Relaxed surfaces of TmPdSn (Pnma)

Miller indices refer to the conventional cell with roughly a = 7.1 Å, b = 4.6 Å, c = 8.0 Å. A slab's termination, or an adsorbate's site, needn't be the most stable one. Unless it was free, the lattice is the bulk crystal's, which may come from another functional.

A (101) slab (8 Pd, 8 Sn and 8 Tm atoms), relaxed in r2SCAN:
24
Lattice="4.5908 0 0 0 10.5837 0 0 0 23.723" pbc="T T F"
Sn 3.443 2.489 7.642
Tm 1.148 4.535 7.863
Tm 3.443 9.85 7.895
Pd 1.148 7.873 8.107
Sn 3.443 6.632 8.249
Pd 1.148 1.501 8.582
Pd 3.443 4.484 9.939
Sn 1.148 9.787 9.931
Tm 3.443 1.244 10.729
Sn 1.148 3.369 10.747
Tm 1.148 6.568 10.728
Pd 3.443 8.645 10.712
Pd 1.148 1.938 13.011
Tm 3.443 4.015 12.995
Sn 3.443 7.214 12.976
Tm 1.148 9.339 12.994
Sn 3.443 0.797 13.792
Pd 1.148 6.1 13.784
Pd 3.443 9.083 15.141
Sn 1.148 3.952 15.474
Pd 3.443 2.711 15.616
Tm 1.148 0.734 15.828
Tm 3.443 6.049 15.86
Sn 1.148 8.095 16.081

A (210) slab (16 Pd, 16 Sn and 16 Tm atoms), relaxed in r2SCAN:
48
Lattice="7.8709 0 0 0 11.5916 0 0 0 25.6191" pbc="T T F"
Sn 0.388 5.52 8.104
Sn 3.547 11.316 8.104
Pd 0.956 0.309 8.18
Tm 2.342 2.99 8.191
Pd 2.979 6.105 8.18
Tm 1.594 8.786 8.191
Sn 7.15 2.365 8.724
Sn 4.657 8.16 8.724
Tm 5.434 5.06 9.312
Tm 6.372 10.855 9.312
Pd 4.621 1.832 9.521
Pd 7.185 7.627 9.521
Pd 0.668 3.876 10.536
Pd 3.268 9.672 10.536
Tm 1.654 0.829 10.773
Tm 2.281 6.625 10.773
Sn 3.253 3.551 11.089
Sn 0.682 9.347 11.089
Sn 4.613 0.023 11.776
Sn 7.193 5.819 11.776
Tm 6.263 2.722 11.953
Tm 5.544 8.517 11.953
Pd 4.579 5.498 12.315
Pd 7.227 11.293 12.315
Pd 3.292 1.775 13.304
Pd 0.644 7.571 13.304
Tm 1.608 4.551 13.666
Tm 2.327 10.347 13.666
Sn 0.678 1.453 13.843
Sn 3.258 7.249 13.843
Sn 4.618 3.722 14.53
Sn 7.189 9.518 14.53
Tm 5.59 0.648 14.846
Tm 6.216 6.444 14.846
Pd 7.203 3.397 15.083
Pd 4.603 9.193 15.083
Pd 3.25 5.441 16.098
Pd 0.686 11.237 16.098
Tm 2.436 2.213 16.307
Tm 1.499 8.009 16.307
Sn 0.721 4.908 16.895
Sn 3.214 10.704 16.895
Pd 4.892 1.168 17.439
Tm 5.529 4.282 17.429
Pd 6.915 6.964 17.439
Tm 6.277 10.078 17.429
Sn 7.482 1.752 17.515
Sn 4.324 7.548 17.515

A (201) slab (16 Pd, 16 Sn and 16 Tm atoms), relaxed in r2SCAN:
48
Lattice="4.5908 0 0 0 17.2589 0 0 0 28.1487" pbc="T T F"
Sn 3.443 14.647 8.023
Pd 1.148 15.896 8.145
Tm 3.443 0.593 8.547
Tm 3.443 8.836 8.683
Sn 1.148 10.739 8.769
Pd 3.443 12.122 9
Sn 3.443 3.725 9.207
Pd 1.148 2.427 9.773
Tm 1.148 5.621 10.04
Tm 1.148 13.696 10.088
Sn 1.148 17.109 10.487
Pd 1.148 8.572 10.605
Pd 3.443 15.877 10.896
Tm 3.443 10.766 11.368
Sn 3.443 7.442 11.473
Tm 3.443 1.512 11.853
Pd 3.443 4.805 11.968
Sn 1.148 3.535 12.404
Sn 3.443 13.738 12.457
Pd 1.148 12.491 13.026
Sn 1.148 9.807 13.285
Tm 1.148 15.749 13.288
Tm 1.148 6.566 13.443
Pd 1.148 1.438 14.087
Pd 3.443 8.642 14.062
Tm 3.443 3.514 14.706
Sn 3.443 0.273 14.864
Tm 3.443 11.589 14.861
Pd 3.443 14.847 15.122
Sn 3.443 6.544 15.745
Sn 1.148 13.601 15.692
Pd 1.148 5.275 16.18
Tm 1.148 8.568 16.296
Sn 1.148 2.638 16.676
Tm 1.148 16.572 16.781
Pd 1.148 11.462 17.252
Pd 3.443 1.508 17.544
Sn 3.443 10.23 17.662
Tm 3.443 4.459 18.109
Tm 3.443 13.642 18.061
Pd 3.443 7.653 18.376
Sn 1.148 6.355 18.942
Pd 1.148 15.216 19.149
Sn 3.443 16.6 19.38
Tm 1.148 1.244 19.466
Tm 1.148 9.486 19.601
Pd 3.443 11.443 20.004
Sn 1.148 12.691 20.126

A (010) slab (12 Pd, 12 Sn and 12 Tm atoms), relaxed in r2SCAN:
36
Lattice="7.0756 0 0 0 7.8709 0 0 0 26.777" pbc="T T F"
Sn 2.953 0.276 7.416
Sn 6.491 3.66 7.416
Pd 5.464 1.212 7.879
Pd 1.926 2.724 7.879
Tm 3.659 5.056 7.91
Tm 0.121 6.75 7.91
Sn 1.346 4.603 9.861
Pd 5.61 4.558 9.937
Pd 2.073 7.249 9.937
Sn 4.883 7.203 9.861
Tm 0.095 1.674 10.04
Tm 3.633 2.261 10.04
Pd 4.996 0.625 12.206
Pd 1.458 3.31 12.206
Tm 3.48 5.565 12.2
Tm 7.018 6.242 12.2
Sn 2.133 0.691 12.28
Sn 5.671 3.245 12.28
Sn 1.405 4.626 14.497
Sn 4.943 7.18 14.497
Tm 0.057 1.629 14.577
Tm 3.595 2.306 14.577
Pd 5.617 4.56 14.571
Pd 2.079 7.246 14.571
Tm 3.443 5.61 16.737
Tm 6.981 6.197 16.737
Pd 5.003 0.622 16.84
Pd 1.465 3.313 16.84
Sn 2.192 0.668 16.916
Sn 5.73 3.267 16.916
Tm 6.954 1.121 18.867
Tm 3.416 2.815 18.867
Pd 5.15 5.147 18.898
Pd 1.612 6.659 18.898
Sn 0.585 4.211 19.361
Sn 4.122 7.595 19.361
